Relaxed point defects in Al2S3 (R3m)

Each is one defect in a periodic cell, named by the atoms that it adds and removes. Nearby atoms may have rearranged, and its site needn't be the most stable one. Unless it was free, the lattice is the bulk crystal's, which may come from another functional.

Hf in place of one Al atom (Al35HfS54, charge +1), loosely relaxed in r2SCAN+rVV10:
90
Lattice="-5.3443 -9.2566 0 5.3443 -9.2566 0 1.7814 -5.1426 17.7712" pbc="T T T"
S 0.015 -6.176 0.046
S 3.543 -6.176 0.046
S 1.779 -3.117 0.043
S 0.023 -18.509 0.144
S 1.779 -15.477 0.136
S 0 -12.354 0.08
S 3.559 -12.355 0.081
S -1.81 -9.252 0.143
S 1.778 -9.267 0.086
Al -0.061 -16.435 1.19
Al -1.788 -13.388 1.186
Al 1.779 -13.38 1.208
Al -3.565 -10.367 1.184
Al 0.006 -10.302 1.215
Al 3.551 -10.303 1.216
Al -1.725 -7.178 1.19
Al 1.779 -7.205 1.198
Al 0.002 -4.132 1.188
S -0.005 -14.408 2.668
S -1.789 -11.321 2.667
S 1.783 -11.313 2.687
S 0 -8.213 2.679
S 3.564 -8.213 2.679
S -1.773 -5.153 2.669
S 1.783 -5.14 2.667
S 0.01 -2.065 2.668
S -3.565 -8.233 2.961
Al 3.583 -14.35 4.855
Al -0.006 -14.347 4.853
Al -1.744 -11.348 4.851
Al 1.79 -11.293 4.879
Al 5.323 -11.35 4.853
Al 0.047 -8.209 4.863
Al 3.528 -8.207 4.864
Al 1.788 -5.134 4.863
Hf 1.785 -17.481 5.258
S -1.774 -13.367 5.85
S 1.789 -13.357 5.834
S -0.004 -10.265 5.834
S 3.584 -10.263 5.834
S 1.787 -7.181 5.858
S 0.006 -4.112 5.851
S -0.189 -16.314 5.985
S -3.554 -10.527 5.973
S -1.581 -7.062 5.984
S 0.004 -18.523 8.915
S -1.791 -15.441 8.932
S 1.777 -15.448 8.919
S -3.568 -12.362 8.932
S -0.007 -12.358 8.913
S 3.561 -12.358 8.915
S -1.793 -9.266 8.916
S 1.778 -9.269 8.915
S 0 -6.184 8.935
Al 1.777 -13.379 10.044
Al 0.001 -10.304 10.042
Al 3.554 -10.303 10.044
Al 1.777 -19.561 10.061
Al -0.008 -16.468 10.061
Al 3.562 -16.468 10.063
Al -1.784 -13.385 10.056
Al 5.339 -13.385 10.059
Al 1.778 -7.217 10.06
S 1.781 -17.484 11.512
S 0.004 -14.396 11.509
S 3.558 -14.396 11.512
S -1.778 -11.309 11.508
S 1.781 -11.313 11.51
S 5.341 -11.309 11.51
S -0.002 -8.233 11.51
S 3.564 -8.232 11.51
S 1.782 -5.141 11.52
Al 1.785 -17.47 13.706
Al 0.005 -14.384 13.702
Al 3.565 -14.384 13.705
Al -1.777 -11.298 13.701
Al 1.784 -11.3 13.702
Al 5.347 -11.299 13.704
Al 0.002 -8.215 13.704
Al 3.566 -8.215 13.704
Al 1.785 -5.128 13.708
S 1.786 -19.527 14.677
S 0.003 -16.439 14.677
S 3.567 -16.44 14.677
S -1.776 -13.354 14.677
S 1.784 -13.355 14.68
S 5.347 -13.354 14.679
S 0.003 -10.271 14.679
S 3.565 -10.271 14.676
S 1.785 -7.186 14.678

Hf in place of one Al atom (Al35HfS54, charge -1), loosely relaxed in r2SCAN+rVV10:
90
Lattice="-5.3443 -9.2566 0 5.3443 -9.2566 0 1.7814 -5.1426 17.7712" pbc="T T T"
S 0.078 -12.299 0.008
S 3.55 -6.294 0.044
S 1.678 -3.033 0.015
S 1.763 -15.425 0.084
S 3.553 -12.365 0.075
S -1.794 -9.259 0.071
S 1.763 -9.273 0.067
S 5.332 -9.271 0.068
S 0.002 -6.166 0.091
Al 0.02 -16.513 1.247
Hf -1.787 -13.379 1.168
Al 1.807 -13.388 1.241
Al 3.548 -10.302 1.208
Al -3.587 -10.24 1.24
Al -0.007 -10.249 1.234
Al 1.737 -7.258 1.248
Al -1.795 -7.205 1.201
Al -0.051 -4.13 1.249
S 0.043 -14.442 2.708
S -1.788 -11.258 2.683
S 1.761 -11.334 2.657
S -3.57 -8.227 2.683
S -0.022 -8.227 2.682
S 3.547 -8.242 2.675
S -1.794 -5.151 2.688
S 1.724 -5.189 2.705
S -0.001 -2.081 2.666
Al 1.791 -17.469 4.881
Al 0.016 -14.355 4.906
Al 3.58 -14.352 4.887
Al -1.76 -11.298 4.883
Al 1.805 -11.306 4.856
Al 5.356 -11.306 4.863
Al 0.025 -8.21 4.879
Al 3.58 -8.22 4.868
Al 1.793 -5.102 4.907
S 0.016 -16.427 5.833
S -3.547 -10.262 5.834
S 0.029 -10.26 5.83
S 3.582 -10.263 5.832
S -1.76 -7.167 5.822
S 1.808 -7.17 5.833
S -1.766 -13.341 5.851
S 1.801 -13.343 5.851
S 0.018 -4.087 5.857
S -0.015 -18.538 8.955
S -1.794 -15.45 8.96
S 1.769 -15.45 8.959
S -3.576 -12.368 8.96
S -0.014 -12.368 8.963
S 3.548 -12.368 8.96
S -1.795 -9.282 8.956
S 1.767 -9.282 8.958
S -0.013 -6.194 8.959
Al 1.766 -19.566 10.084
Al -0.013 -16.482 10.085
Al 3.549 -16.482 10.085
Al -1.796 -13.396 10.093
Al 1.767 -13.396 10.092
Al 5.33 -13.396 10.09
Al -0.015 -10.309 10.088
Al 3.548 -10.31 10.085
Al 1.768 -7.225 10.086
S 1.769 -17.491 11.555
S -0.008 -14.407 11.561
S 3.553 -14.407 11.557
S -1.794 -11.32 11.559
S 1.77 -11.321 11.559
S 5.332 -11.321 11.554
S -0.012 -8.234 11.555
S 3.552 -8.234 11.555
S 1.774 -5.149 11.558
Al 1.797 -17.462 13.744
Al 3.578 -14.377 13.747
Al -1.765 -11.295 13.749
Al 1.794 -11.295 13.749
Al 5.36 -11.295 13.743
Al 0.014 -8.207 13.745
Al 3.575 -8.205 13.744
Al 1.796 -5.12 13.748
Al 0.015 -14.374 13.751
S 1.797 -19.517 14.715
S 0.017 -16.433 14.716
S 3.582 -16.432 14.713
S -1.765 -13.347 14.721
S 1.801 -13.347 14.721
S 5.362 -13.347 14.714
S 0.017 -10.26 14.719
S 3.582 -10.261 14.715
S 1.797 -7.176 14.715

Hf in place of one Al atom (Al35HfS54, charge -3), loosely relaxed in r2SCAN+rVV10:
90
Lattice="-5.3443 -9.2566 0 5.3443 -9.2566 0 1.7814 -5.1426 17.7712" pbc="T T T"
S 1.755 -15.434 0.007
S 3.537 -12.357 0.035
S -1.804 -9.282 0.021
S 1.755 -9.289 0.021
S -0.015 -6.187 0.02
S 3.541 -6.185 0.002
S 1.759 -3.109 0.016
S -0.023 -12.363 0.055
Al -0.038 -16.501 1.118
Al -3.623 -10.308 1.137
Al -1.802 -7.212 1.145
Al -1.817 -13.397 1.176
Al 1.765 -13.395 1.187
Al -0.023 -10.298 1.186
Al 3.575 -10.282 1.162
Al 1.761 -7.226 1.169
Al -0.024 -4.131 1.193
S -0.026 -14.425 2.621
S -1.816 -11.311 2.626
S 1.768 -11.325 2.637
S -3.57 -8.208 2.558
S -0.023 -8.243 2.609
S 3.532 -8.233 2.568
S -1.803 -5.161 2.607
S 1.768 -5.153 2.594
S -0.019 -2.066 2.594
Al 0.057 -14.395 4.822
Al 3.648 -14.39 4.823
Al -1.744 -11.31 4.825
Al 1.798 -11.323 4.842
Al 5.363 -10.831 4.8
Al 3.96 -8.471 4.771
Al 0.093 -8.178 4.822
Al 1.783 -5.139 4.814
Hf 1.515 -17.529 4.949
S 1.945 -7.232 5.626
S 0.047 -3.964 5.634
S -1.74 -13.362 5.738
S 1.826 -13.374 5.775
S 0.023 -10.258 5.753
S -1.645 -7.16 5.796
S -3.406 -10.454 6.019
S 3.438 -10.362 5.968
S -0.172 -16.229 6.084
S -0.027 -18.537 8.992
S -1.82 -15.458 9.007
S 1.755 -15.464 8.995
S -3.593 -12.38 8.994
S -0.033 -12.377 8.983
S 3.533 -12.38 8.988
S -1.809 -9.28 8.997
S 1.747 -9.278 8.996
S -0.027 -6.206 8.984
Al 1.753 -19.58 10.12
Al -0.033 -16.481 10.131
Al 3.54 -16.482 10.124
Al -1.815 -13.401 10.128
Al 1.751 -13.401 10.119
Al 5.314 -13.409 10.117
Al -0.029 -10.321 10.117
Al 3.528 -10.322 10.113
Al 1.744 -7.226 10.129
S 1.755 -17.495 11.585
S -0.024 -14.416 11.586
S 3.534 -14.42 11.585
S -1.808 -11.325 11.585
S 1.753 -11.327 11.583
S 5.315 -11.326 11.58
S -0.026 -8.24 11.591
S 3.538 -8.241 11.587
S 1.753 -5.162 11.595
Al 1.779 -17.451 13.776
Al -0.003 -14.395 13.775
Al 3.561 -14.396 13.774
Al -1.784 -11.303 13.773
Al 1.778 -11.306 13.771
Al 5.34 -11.305 13.768
Al -0.003 -8.193 13.78
Al 3.56 -8.194 13.776
Al 1.778 -5.14 13.783
S 1.781 -19.516 14.718
S 0.003 -16.443 14.743
S 3.563 -16.444 14.744
S 1.783 -13.352 14.732
S -1.778 -13.349 14.733
S 5.342 -13.349 14.733
S 0.002 -10.261 14.721
S 3.564 -10.261 14.718
S 1.784 -7.191 14.746
S 1.763 -5.161 17.716

Hf in place of one Al atom (Al35HfS54, charge -2, atomic moments summing to 0.4 μB), loosely relaxed in r2SCAN+rVV10:
90
Lattice="-5.3443 -9.2566 0 5.3443 -9.2566 0 1.7814 -5.1426 17.7712" pbc="T T T"
S 1.746 -15.444 0
S -0.03 -12.367 0.041
S 3.53 -12.363 0.016
S -1.811 -9.29 0.009
S 1.75 -9.293 0.007
S -0.021 -6.192 0.004
Al -0.053 -16.508 1.105
Al -3.63 -10.321 1.117
Al -1.804 -7.217 1.13
Al -1.824 -13.404 1.161
Al 1.759 -13.398 1.171
Al -0.027 -10.303 1.173
Al 3.568 -10.289 1.151
Al 1.754 -7.231 1.159
Al -0.032 -4.135 1.174
S -3.575 -8.218 2.548
S -0.03 -14.426 2.61
S -1.823 -11.316 2.612
S 1.763 -11.327 2.621
S -0.028 -8.245 2.595
S 3.529 -8.235 2.556
S -1.809 -5.164 2.593
S 1.761 -5.154 2.58
S -0.023 -2.071 2.576
Al 0.023 -14.375 4.809
Al 3.643 -14.372 4.808
Al -1.755 -11.307 4.812
Al 1.789 -11.316 4.825
Al 5.347 -10.832 4.783
Al 3.956 -8.468 4.762
Al 0.086 -8.183 4.807
Al 1.775 -5.137 4.801
Hf 1.523 -17.552 4.934
S 1.942 -7.233 5.614
S 0.038 -3.962 5.624
S -1.759 -13.355 5.739
S 0.013 -10.258 5.745
S 1.81 -13.374 5.753
S -1.654 -7.148 5.782
S -3.423 -10.468 6.017
S 3.428 -10.363 5.961
S -0.154 -16.221 6.062
S -0.013 -18.532 9.002
S 1.77 -15.453 9.007
S -1.804 -15.448 9.019
S -3.577 -12.371 9.011
S -0.016 -12.367 8.999
S 3.549 -12.371 9.002
S -1.794 -9.275 9.008
S 1.763 -9.274 9.006
S -0.012 -6.195 8.998
Al 1.769 -19.569 10.129
Al -0.017 -16.475 10.134
Al 3.555 -16.475 10.128
Al -1.797 -13.392 10.135
Al 1.768 -13.392 10.126
Al 5.33 -13.399 10.125
Al -0.013 -10.31 10.126
Al 3.544 -10.312 10.121
Al 1.761 -7.22 10.132
S 1.769 -17.491 11.598
S -0.009 -14.405 11.601
S 3.55 -14.409 11.602
S -1.791 -11.318 11.601
S 1.769 -11.32 11.599
S 5.331 -11.318 11.596
S -0.013 -8.234 11.604
S 3.552 -8.236 11.599
S 1.768 -5.151 11.609
Al 1.775 -17.469 13.788
Al -0.006 -14.393 13.791
Al 3.556 -14.394 13.791
Al -1.787 -11.304 13.791
Al 1.774 -11.306 13.79
Al 5.337 -11.305 13.786
Al -0.007 -8.212 13.794
Al 3.557 -8.213 13.789
Al 1.775 -5.137 13.798
S 1.775 -19.527 14.743
S -1.783 -13.356 14.749
S 5.337 -13.356 14.749
S -0.004 -10.271 14.747
S 3.558 -10.272 14.742
S -0.004 -16.447 14.752
S 3.556 -16.447 14.754
S 1.776 -13.358 14.75
S 1.778 -7.193 14.754
S 1.756 -5.168 17.704
S 5.312 -11.332 17.758
S 3.536 -8.26 17.767

Hf in place of one Al atom (Al35HfS54, atomic moments summing to 0.3 μB), relaxed in r2SCAN+rVV10:
90
Lattice="-5.3443 -9.2566 0 5.3443 -9.2566 0 1.7814 -5.1426 17.7712" pbc="T T T"
S 0.082 -12.292 0.004
S 3.556 -6.291 0.039
S 1.687 -3.031 0.013
S 1.766 -15.424 0.088
S 3.556 -12.359 0.069
S -1.788 -9.257 0.076
S 1.769 -9.267 0.062
S 5.339 -9.267 0.063
S 0.005 -6.166 0.089
Al 0.023 -16.51 1.24
Hf -1.787 -13.376 1.16
Al 1.815 -13.384 1.237
Al 3.554 -10.297 1.193
Al -3.584 -10.24 1.232
Al 0.002 -10.244 1.229
Al 1.743 -7.253 1.241
Al -1.789 -7.201 1.2
Al -0.047 -4.125 1.238
S 0.048 -14.438 2.704
S -1.785 -11.251 2.689
S 1.765 -11.327 2.657
S -3.563 -8.225 2.682
S -0.013 -8.223 2.684
S 3.554 -8.235 2.672
S 1.723 -5.185 2.708
S -1.786 -5.145 2.687
S 0.005 -2.073 2.663
Al 1.785 -17.475 4.881
Al 0.012 -14.375 4.906
Al 3.573 -14.371 4.888
Al -1.771 -11.299 4.891
Al 1.794 -11.309 4.858
Al 5.349 -11.309 4.862
Al 0.015 -8.216 4.882
Al 3.572 -8.223 4.867
Al 1.788 -5.119 4.91
S 0.006 -16.441 5.839
S 1.795 -13.35 5.849
S -3.559 -10.27 5.837
S 0.02 -10.269 5.836
S 3.572 -10.271 5.828
S -1.77 -7.18 5.833
S 1.799 -7.184 5.842
S -1.77 -13.349 5.85
S 0.009 -4.094 5.853
S -0.006 -18.529 8.934
S -1.786 -15.441 8.938
S 1.776 -15.442 8.937
S -3.567 -12.359 8.939
S -0.006 -12.358 8.942
S 3.557 -12.359 8.938
S -1.786 -9.274 8.935
S 1.775 -9.273 8.936
S -0.004 -6.186 8.937
Al 1.776 -19.557 10.059
Al -0.005 -16.473 10.059
Al 3.557 -16.473 10.06
Al -1.787 -13.387 10.068
Al 1.776 -13.386 10.066
Al 5.339 -13.387 10.063
Al -0.005 -10.301 10.064
Al 3.557 -10.301 10.059
Al 1.777 -7.216 10.061
S 1.779 -17.484 11.527
S -0.001 -14.399 11.536
S 3.561 -14.399 11.531
S -1.784 -11.312 11.535
S 1.78 -11.312 11.535
S 5.342 -11.313 11.527
S -0.002 -8.228 11.529
S 3.561 -8.227 11.528
S 1.781 -5.142 11.532
Al 1.79 -17.467 13.717
Al 0.008 -14.379 13.727
Al 3.569 -14.381 13.722
Al -1.772 -11.299 13.726
Al 1.787 -11.298 13.726
Al 5.351 -11.298 13.716
Al 0.007 -8.213 13.72
Al 3.568 -8.21 13.717
Al 1.79 -5.125 13.723
S 1.787 -19.522 14.692
S 0.007 -16.44 14.692
S 3.572 -16.438 14.69
S -1.774 -13.353 14.701
S 1.791 -13.352 14.701
S 5.352 -13.352 14.691
S 0.008 -10.267 14.699
S 3.573 -10.266 14.693
S 1.788 -7.182 14.691

Hf in place of one Al atom (Al35HfS54, charge +1), loosely relaxed in HSE06:
90
Lattice="-5.3443 -9.2566 0 5.3443 -9.2566 0 1.7814 -5.1426 17.7712" pbc="T T T"
S 1.778 -15.443 0.036
S -0.003 -12.357 0.033
S 3.559 -12.357 0.036
S -1.785 -9.271 0.036
S 1.777 -9.271 0.036
S 5.34 -9.272 0.036
S -0.004 -6.186 0.037
S 3.558 -6.187 0.034
S 1.776 -3.101 0.034
Al -0.004 -16.471 1.156
Al -1.786 -13.386 1.15
Al 1.778 -13.385 1.155
Al -3.567 -10.301 1.155
Al -0.004 -10.3 1.155
Al 3.558 -10.3 1.157
Al -1.785 -7.214 1.158
Al 1.777 -7.214 1.156
Al -0.004 -4.13 1.155
S -0.001 -14.399 2.607
S -1.782 -11.315 2.607
S 1.78 -11.314 2.611
S -3.564 -8.229 2.612
S -0.001 -8.229 2.613
S 3.562 -8.228 2.611
S -1.783 -5.143 2.612
S 1.781 -5.143 2.607
S -0.001 -2.057 2.611
Al 1.787 -17.471 4.797
Al 0.008 -14.39 4.79
Al 3.566 -14.389 4.797
Al -1.778 -11.296 4.79
Al 1.785 -11.301 4.796
Al 5.347 -11.3 4.796
Al 0.001 -8.214 4.798
Al 3.566 -8.216 4.796
Al 1.78 -5.132 4.79
S 0.004 -16.442 5.77
S -1.778 -13.358 5.759
S 1.784 -13.358 5.77
S -3.558 -10.271 5.77
S 0.003 -10.272 5.77
S 3.566 -10.271 5.773
S -1.778 -7.186 5.778
S 1.785 -7.185 5.77
S 0.004 -4.101 5.77
S -1.783 -15.567 8.943
S -3.664 -12.288 8.936
S 0.093 -12.291 8.934
S 0.004 -18.525 8.993
S 1.769 -15.435 9.022
S 3.559 -12.364 8.996
S -1.785 -9.273 9.021
S 1.771 -9.269 8.994
S 0.009 -6.177 9.025
Hf -1.787 -13.392 10.045
Al 3.56 -16.467 10.123
Al 3.56 -10.3 10.097
Al 1.764 -19.503 10.161
Al 0.036 -16.514 10.162
Al 1.828 -13.391 10.161
Al 5.287 -13.391 10.163
Al 0.011 -10.249 10.159
Al 1.741 -7.26 10.165
S 1.788 -17.483 11.61
S 0.05 -14.428 11.62
S 3.562 -14.403 11.612
S -1.782 -11.263 11.614
S 1.768 -11.32 11.572
S 5.356 -11.319 11.574
S -0.007 -8.227 11.61
S 3.562 -8.215 11.576
S 1.73 -5.171 11.623
Al 1.783 -17.471 13.811
Al 0.003 -14.386 13.825
Al 3.565 -14.386 13.811
Al -1.78 -11.299 13.819
Al 1.78 -11.302 13.774
Al 5.349 -11.302 13.775
Al 0.001 -8.214 13.81
Al 3.564 -8.212 13.777
Al 1.782 -5.129 13.827
S 3.564 -10.272 14.722
S 1.776 -19.531 14.754
S -0.005 -16.447 14.756
S 3.564 -16.442 14.765
S -1.779 -13.354 14.767
S 1.785 -13.347 14.755
S 5.344 -13.347 14.757
S 0.009 -10.274 14.752
S 1.79 -7.191 14.757

Hf in place of one Al atom (Al35HfS54, atomic moments summing to 0.3 μB), relaxed in HSE06:
90
Lattice="-5.3443 -9.2566 0 5.3443 -9.2566 0 1.7814 -5.1426 17.7712" pbc="T T T"
S 1.778 -15.442 0.051
S -0.002 -12.355 0.051
S 3.56 -12.355 0.053
S -1.786 -9.269 0.052
S 1.778 -9.27 0.054
S 5.341 -9.27 0.053
S -0.004 -6.185 0.054
S 3.559 -6.186 0.052
S 1.778 -3.098 0.052
Al -0.004 -16.47 1.17
Al -1.785 -13.384 1.165
Al 1.778 -13.385 1.169
Al -3.567 -10.299 1.17
Al -0.005 -10.299 1.169
Al 3.559 -10.299 1.171
Al -1.786 -7.213 1.172
Al 1.777 -7.213 1.171
Al -0.003 -4.128 1.17
S 0 -14.398 2.631
S -1.781 -11.313 2.631
S 1.781 -11.313 2.634
S -3.563 -8.227 2.636
S -0.002 -8.228 2.635
S 3.563 -8.227 2.636
S -1.783 -5.142 2.635
S 1.781 -5.141 2.632
S 0.001 -2.056 2.636
Al 1.789 -17.469 4.825
Al 0.009 -14.387 4.819
Al 3.57 -14.386 4.824
Al -1.776 -11.294 4.819
Al 1.789 -11.297 4.822
Al 5.352 -11.298 4.824
Al 0.005 -8.211 4.824
Al 3.569 -8.213 4.824
Al 1.783 -5.129 4.819
S 0.007 -16.44 5.799
S -1.776 -13.355 5.787
S 1.788 -13.355 5.794
S -3.555 -10.268 5.799
S 0.006 -10.268 5.795
S 3.571 -10.269 5.8
S -1.775 -7.183 5.802
S 1.788 -7.182 5.799
S 0.006 -4.098 5.799
S -3.648 -12.291 8.921
S 0.091 -12.293 8.92
S 0.004 -18.531 8.964
S -1.778 -15.551 8.96
S 1.774 -15.43 8.986
S 3.566 -12.367 8.975
S -1.779 -9.259 8.972
S 1.782 -9.274 8.967
S 0.017 -6.17 8.988
Al 1.771 -19.502 10.122
Al 0.032 -16.519 10.134
Al 3.566 -16.462 10.087
Hf -1.782 -13.376 10.052
Al 1.821 -13.391 10.129
Al 5.312 -13.388 10.133
Al 3.566 -10.305 10.094
Al 0.012 -10.245 10.124
Al 1.755 -7.26 10.136
S 1.772 -11.333 11.545
S 1.79 -17.485 11.568
S 0.053 -14.444 11.588
S 3.568 -14.405 11.573
S -1.777 -11.254 11.573
S 5.358 -11.336 11.553
S -0.007 -8.224 11.573
S 3.561 -8.245 11.564
S 1.734 -5.19 11.596
Al 1.793 -11.311 13.739
Al 5.344 -11.311 13.744
Al 1.78 -17.483 13.762
Al 0.009 -14.376 13.785
Al 3.573 -14.372 13.768
Al -1.773 -11.305 13.771
Al 0.016 -8.223 13.765
Al 3.57 -8.231 13.751
Al 1.788 -5.121 13.791
S 1.783 -19.535 14.72
S 0.003 -16.442 14.719
S 3.571 -16.441 14.707
S -1.771 -13.352 14.737
S 1.793 -13.353 14.732
S 5.353 -13.354 14.737
S 0.016 -10.276 14.72
S 3.568 -10.277 14.716
S 1.797 -7.185 14.724

Hf in place of one Al atom (Al35HfS54, charge -1), loosely relaxed in HSE06:
90
Lattice="-5.3443 -9.2566 0 5.3443 -9.2566 0 1.7814 -5.1426 17.7712" pbc="T T T"
S 1.775 -15.441 0.088
S -0.002 -12.358 0.083
S 3.56 -12.358 0.086
S -1.79 -9.271 0.084
S 1.773 -9.273 0.085
S 5.336 -9.272 0.085
S -0.008 -6.185 0.089
S 3.555 -6.185 0.086
S 1.778 -3.101 0.083
Al -0.008 -16.473 1.206
Al -1.786 -13.385 1.201
Al 1.777 -13.385 1.205
Al -3.571 -10.301 1.204
Al -0.009 -10.301 1.204
Al 3.555 -10.301 1.206
Al -1.789 -7.217 1.208
Al 1.774 -7.216 1.206
Al -0.004 -4.128 1.205
S -0.003 -14.398 2.662
S -1.782 -11.318 2.659
S 1.78 -11.317 2.662
S -3.567 -8.231 2.664
S -0.004 -8.231 2.664
S 3.559 -8.23 2.663
S -1.785 -5.141 2.667
S 1.779 -5.142 2.662
S 0 -2.061 2.663
Al 0.018 -14.368 4.848
Al -1.763 -11.289 4.844
Al 1.801 -11.293 4.849
Al 5.364 -11.293 4.849
Al 0.014 -8.212 4.85
Al 3.579 -8.213 4.848
Al 1.793 -5.11 4.848
Al 1.8 -17.468 4.85
Al 3.576 -14.367 4.854
S 0.018 -16.427 5.811
S -1.766 -13.346 5.813
S 1.797 -13.346 5.823
S -3.541 -10.261 5.821
S 0.02 -10.261 5.82
S 3.584 -10.261 5.823
S -1.764 -7.171 5.816
S 1.799 -7.17 5.809
S 0.017 -4.09 5.82
S -3.678 -12.291 8.917
S 0.087 -12.296 8.911
S -0.012 -18.536 8.97
S -1.793 -15.56 8.955
S 1.761 -15.429 8.989
S 3.55 -12.374 8.979
S -1.792 -9.264 8.974
S 1.767 -9.281 8.969
S 0.002 -6.171 8.994
Al 1.757 -19.5 10.138
Al 0.019 -16.522 10.145
Al 3.549 -16.468 10.093
Hf -1.794 -13.379 10.051
Al 1.806 -13.395 10.141
Al 5.29 -13.394 10.146
Al 3.549 -10.31 10.106
Al -0.003 -10.249 10.134
Al 1.737 -7.269 10.147
S 1.758 -11.342 11.548
S 1.773 -17.487 11.574
S 0.039 -14.443 11.591
S 3.55 -14.41 11.577
S -1.788 -11.266 11.569
S 5.341 -11.345 11.554
S 3.545 -8.251 11.567
S -0.027 -8.23 11.574
S 1.721 -5.193 11.587
Al 1.793 -11.317 13.738
Al 5.342 -11.314 13.743
Al 1.78 -17.481 13.765
Al 0.008 -14.359 13.783
Al 3.57 -14.358 13.771
Al -1.77 -11.311 13.764
Al 0.015 -8.221 13.765
Al 3.572 -8.232 13.752
Al 1.786 -5.106 13.782
S 1.786 -19.531 14.711
S 0.005 -16.432 14.708
S 3.572 -16.432 14.702
S -1.774 -13.353 14.731
S 1.792 -13.353 14.733
S 5.355 -13.354 14.735
S 0.017 -10.271 14.712
S 3.569 -10.273 14.715
S 1.798 -7.176 14.707
